Relaxed structures from a DFT study of these cases:
- the reaction Cu* + pyridine(g) → Cu(py)* (py = pyridine) at a top Cu atom (originally bonded to 4 Cl) on CuCl2(001)
- the reaction Cu* + 2 Cl* → Cu vacancy + CuCl2(g) at a top Cu atom (originally bonded to 4 Cl) on CuCl2(001)
- the reaction Cu(py)* + 2 Cl* → Cu vacancy + CuCl2(py)(g) (py = pyridine) at a top Cu atom (originally bonded to 4 Cl) on CuCl2(001)
- the etch reaction CuCl2(s) + pyridine(g) → CuCl2(py)(g) (py = pyridine) of bulk CuCl2 (C2/m)
- the reaction Cu* + 2 Cl* + pyridine(g) → Cu vacancy + CuCl2(py)(g) (py = pyridine) at a top Cu atom (originally bonded to 4 Cl) on CuCl2(001)
- a top Cu atom (originally bonded to 4 Cl) carrying 1 py (py = pyridine) on CuCl2(001)

They can include metastable forms and reference structures, such as a clean host or a free molecule. Learned potentials proposed many of the starting structures, and made any amorphous part.

A slab (C5Cl60Cu30H5N, net moment 2 μB), relaxed in r2SCAN+rVV10 with the first 30 atoms held:
101
Lattice="13.0369 0 0 -2.5868 12.7777 0 0 0 27.5" pbc="T T F"
Cl 9.778 0.508 6
Cl 6.129 1.36 6
Cl 2.48 2.212 6.001
Cl 11.868 3.064 6
Cl 8.219 3.916 6
Cl 4.57 4.767 6.001
Cl 0.921 5.619 6
Cl 10.309 6.471 6
Cl 6.66 7.323 6.001
Cl 3.011 8.175 6
Cl -0.638 9.027 6
Cl 8.75 9.879 6
Cl 5.101 10.73 6
Cl 1.452 11.582 6
Cl -2.197 12.434 6.001
Cu 4.473 0.582 7.36
Cu 0.824 1.434 7.36
Cu 10.212 2.286 7.36
Cu 6.563 3.138 7.36
Cu 2.914 3.989 7.36
Cu -0.735 4.841 7.36
Cu 8.653 5.693 7.36
Cu 5.004 6.545 7.36
Cu 1.355 7.397 7.36
Cu 10.743 8.249 7.36
Cu 7.094 9.1 7.36
Cu 3.445 9.952 7.36
Cu -0.204 10.804 7.36
Cu 9.184 11.656 7.36
Cu 5.535 12.508 7.36
Cl 12.203 0.653 8.718
Cl 8.557 1.504 8.72
Cl 4.91 2.361 8.72
Cl 1.264 3.212 8.723
Cl 10.652 4.059 8.719
Cl 6.995 4.913 8.718
Cl 3.351 5.763 8.721
Cl -0.297 6.614 8.719
Cl 9.092 7.467 8.713
Cl 5.446 8.315 8.722
Cl 1.789 9.168 8.719
Cl -1.86 10.029 8.717
Cl 7.527 10.88 8.715
Cl 3.884 11.732 8.72
Cl 0.229 12.578 8.719
Cl 4.95 0.217 11.719
Cl 1.285 1.051 11.723
Cl 10.667 1.912 11.731
Cl 7.047 2.74 11.717
Cl -0.288 4.464 11.723
Cl 9.047 5.378 11.682
Cl 1.835 6.998 11.746
Cl 11.289 7.878 11.669
Cl 7.733 8.698 11.72
Cl 0.291 10.459 11.699
Cl 9.677 11.286 11.723
Cl 3.381 3.604 11.764
Cl 3.911 9.568 11.75
Cl 6.038 12.088 11.765
Cl 5.484 6.1 11.92
Cu 9.408 7.311 12.841
Cu 7.26 4.683 12.903
Cu 0.102 6.27 13.048
Cu -1.366 9.668 13.031
Cu 12.662 0.267 13.077
Cu 9.029 1.111 13.099
Cu 5.384 1.994 13.072
Cu 1.704 2.82 13.084
Cu 11.091 3.697 13.082
Cu 3.742 5.425 13.106
Cu 2.253 8.816 13.07
Cu 8.011 10.42 13.073
Cu 4.355 11.323 13.091
Cu 0.722 12.22 13.077
Cl 11.537 5.46 14.438
Cl 0.564 8.043 14.416
Cl 10.046 8.874 14.402
Cl -0.929 11.428 14.43
Cl 8.428 12.226 14.434
Cl 7.385 0.321 14.462
Cl 3.745 1.206 14.454
Cl 0.06 2.024 14.451
Cl 9.465 2.893 14.452
Cl 5.872 3.749 14.465
Cl 2.125 4.581 14.469
Cl 8.019 6.346 14.472
Cl 2.677 10.584 14.452
Cl 3.946 7.187 14.622
Cl 6.404 9.644 14.572
Cu 6.111 7.479 15.06
H 4.401 5.437 16.493
N 6.119 6.537 16.796
C 5.223 5.618 17.173
H 7.867 7.551 17.232
C 7.163 6.811 17.594
C 5.348 4.93 18.368
H 4.61 4.182 18.626
C 7.343 6.172 18.806
C 6.423 5.208 19.197
H 8.199 6.423 19.418
H 6.548 4.678 20.133

A slab (C5Cl60Cu30H5N, net moment 30 μB), relaxed in r2SCAN+rVV10 with the first 30 atoms held:
101
Lattice="13.0369 0 0 -2.5868 12.7777 0 0 0 27.5" pbc="T T F"
Cl 9.778 0.508 6
Cl 6.129 1.36 6
Cl 2.48 2.212 6.001
Cl 11.868 3.064 6
Cl 8.219 3.916 6
Cl 4.57 4.767 6.001
Cl 0.921 5.619 6
Cl 10.309 6.471 6
Cl 6.66 7.323 6.001
Cl 3.011 8.175 6
Cl -0.638 9.027 6
Cl 8.75 9.879 6
Cl 5.101 10.73 6
Cl 1.452 11.582 6
Cl -2.197 12.434 6.001
Cu 4.473 0.582 7.36
Cu 0.824 1.434 7.36
Cu 10.212 2.286 7.36
Cu 6.563 3.138 7.36
Cu 2.914 3.989 7.36
Cu -0.735 4.841 7.36
Cu 8.653 5.693 7.36
Cu 5.004 6.545 7.36
Cu 1.355 7.397 7.36
Cu 10.743 8.249 7.36
Cu 7.094 9.1 7.36
Cu 3.445 9.952 7.36
Cu -0.204 10.804 7.36
Cu 9.184 11.656 7.36
Cu 5.535 12.508 7.36
Cl 12.206 0.651 8.723
Cl 8.563 1.503 8.721
Cl 4.904 2.361 8.714
Cl 1.252 3.213 8.716
Cl 10.646 4.063 8.719
Cl 7.003 4.911 8.712
Cl 3.338 5.773 8.709
Cl -0.306 6.623 8.717
Cl 9.084 7.476 8.719
Cl 5.446 8.319 8.725
Cl 1.787 9.178 8.717
Cl -1.861 10.028 8.72
Cl 7.535 10.87 8.73
Cl 3.882 11.732 8.719
Cl 0.228 12.583 8.717
Cl 5.513 6.026 11.632
Cl 4.818 0.256 11.712
Cl 1.179 1.111 11.742
Cl 7.002 2.727 11.682
Cl 3.303 3.656 11.67
Cl -0.365 4.578 11.716
Cl 8.988 5.461 11.71
Cl 1.766 7.123 11.714
Cl 10.607 1.999 11.757
Cl 11.073 7.997 11.766
Cl 3.806 9.739 11.752
Cl 0.113 10.518 11.763
Cl 5.963 12.205 11.822
Cl 9.468 11.304 11.934
Cl 7.239 8.753 12.509
Cu 7.15 4.739 12.834
Cu 5.275 2.048 13.024
Cu 1.672 2.935 13.047
Cu 3.81 5.5 12.966
Cu 8.868 1.313 13.069
Cu 11.05 3.778 13.101
Cu 0.153 6.311 13.1
Cu 9.491 7.162 13.139
Cu 2.276 8.844 13.14
Cu 4.227 11.48 13.117
Cu 0.589 12.283 13.102
Cu 12.592 0.404 13.152
Cu -1.495 9.733 13.159
Cu 7.785 10.766 13.388
Cl 4.214 7.278 14.334
Cl 7.205 0.541 14.442
Cl 3.623 1.303 14.428
Cl 5.713 3.844 14.354
Cl 2.128 4.75 14.359
Cl 0.036 2.222 14.456
Cl 9.382 3.041 14.457
Cl 11.5 5.559 14.454
Cl 0.577 8.082 14.465
Cl 2.59 10.675 14.495
Cl -1.03 11.503 14.516
Cl 7.902 6.25 14.561
Cu 6.53 8.139 14.649
Cl 10.003 8.846 14.622
Cl 8.427 12.535 14.632
Cl 6.131 10.362 14.933
N 6.428 7.954 16.638
H 4.408 8.373 16.645
H 8.452 7.571 16.803
C 5.272 8.194 17.271
C 7.54 7.748 17.358
C 7.528 7.76 18.741
C 5.185 8.212 18.652
H 4.228 8.404 19.117
H 8.451 7.592 19.28
C 6.331 7.99 19.402
H 6.292 8.001 20.484

A slab (C5Cl60Cu30H5N, net moment 30 μB), relaxed in r2SCAN+rVV10 with the first 30 atoms held:
101
Lattice="13.0369 0 0 -2.5868 12.7777 0 0 0 27.5" pbc="T T F"
Cl 9.778 0.508 6
Cl 6.129 1.36 6
Cl 2.48 2.212 6.001
Cl 11.868 3.064 6
Cl 8.219 3.916 6
Cl 4.57 4.767 6.001
Cl 0.921 5.619 6
Cl 10.309 6.471 6
Cl 6.66 7.323 6.001
Cl 3.011 8.175 6
Cl -0.638 9.027 6
Cl 8.75 9.879 6
Cl 5.101 10.73 6
Cl 1.452 11.582 6
Cl -2.197 12.434 6.001
Cu 4.473 0.582 7.36
Cu 0.824 1.434 7.36
Cu 10.212 2.286 7.36
Cu 6.563 3.138 7.36
Cu 2.914 3.989 7.36
Cu -0.735 4.841 7.36
Cu 8.653 5.693 7.36
Cu 5.004 6.545 7.36
Cu 1.355 7.397 7.36
Cu 10.743 8.249 7.36
Cu 7.094 9.1 7.36
Cu 3.445 9.952 7.36
Cu -0.204 10.804 7.36
Cu 9.184 11.656 7.36
Cu 5.535 12.508 7.36
Cl 12.204 0.659 8.716
Cl 8.552 1.51 8.717
Cl 4.905 2.36 8.72
Cl 1.265 3.209 8.724
Cl 10.647 4.062 8.72
Cl 6.991 4.916 8.719
Cl 3.358 5.761 8.73
Cl -0.293 6.612 8.722
Cl 9.092 7.465 8.713
Cl 5.445 8.314 8.726
Cl 1.788 9.171 8.719
Cl -1.861 10.028 8.715
Cl 7.523 10.884 8.71
Cl 3.876 11.731 8.716
Cl 0.229 12.583 8.717
Cl 10.553 1.974 11.723
Cl 8.961 5.398 11.706
Cl 11.228 7.905 11.695
Cl 7.711 8.708 11.653
Cl 3.715 9.659 11.742
Cl 0.164 10.538 11.718
Cl 9.587 11.346 11.691
Cl 5.887 12.166 11.716
Cl 4.805 0.335 11.756
Cl 1.204 1.163 11.759
Cl 6.87 2.863 11.764
Cl -0.368 4.515 11.765
Cl 1.745 7.041 11.827
Cl 3.318 3.794 11.942
Cl 5.382 6.488 12.502
Cu 9.299 7.336 12.853
Cu -1.493 9.73 13.037
Cu 7.866 10.49 12.977
Cu 12.556 0.311 13.067
Cu 8.943 1.134 13.101
Cu 11.011 3.724 13.105
Cu 7.395 4.567 13.137
Cu -0.038 6.356 13.074
Cu 2.094 8.897 13.107
Cu 4.283 11.338 13.131
Cu 0.597 12.292 13.113
Cu 5.256 2.062 13.157
Cu 1.594 2.893 13.172
Cu 3.528 5.55 13.401
Cl 6.184 9.752 14.335
Cl 0.387 8.137 14.448
Cl 9.885 8.93 14.384
Cl -1.083 11.496 14.437
Cl 8.281 12.28 14.381
Cl 7.284 0.368 14.458
Cl 3.616 1.265 14.523
Cl -0.097 2.059 14.471
Cl 9.354 2.935 14.458
Cl 11.416 5.501 14.463
Cl 2.542 10.67 14.471
Cl 5.831 3.749 14.612
Cl 7.987 6.284 14.557
Cu 5.873 7.321 14.623
Cl 1.922 4.571 14.652
Cl 3.618 7.254 14.945
H 7.511 8.983 16.435
N 6.19 7.408 16.593
H 4.916 5.812 16.902
C 7.075 8.266 17.118
C 5.62 6.483 17.378
C 7.408 8.236 18.461
C 5.911 6.393 18.727
H 8.125 8.95 18.843
H 5.433 5.628 19.323
C 6.818 7.285 19.28
H 7.066 7.236 20.333
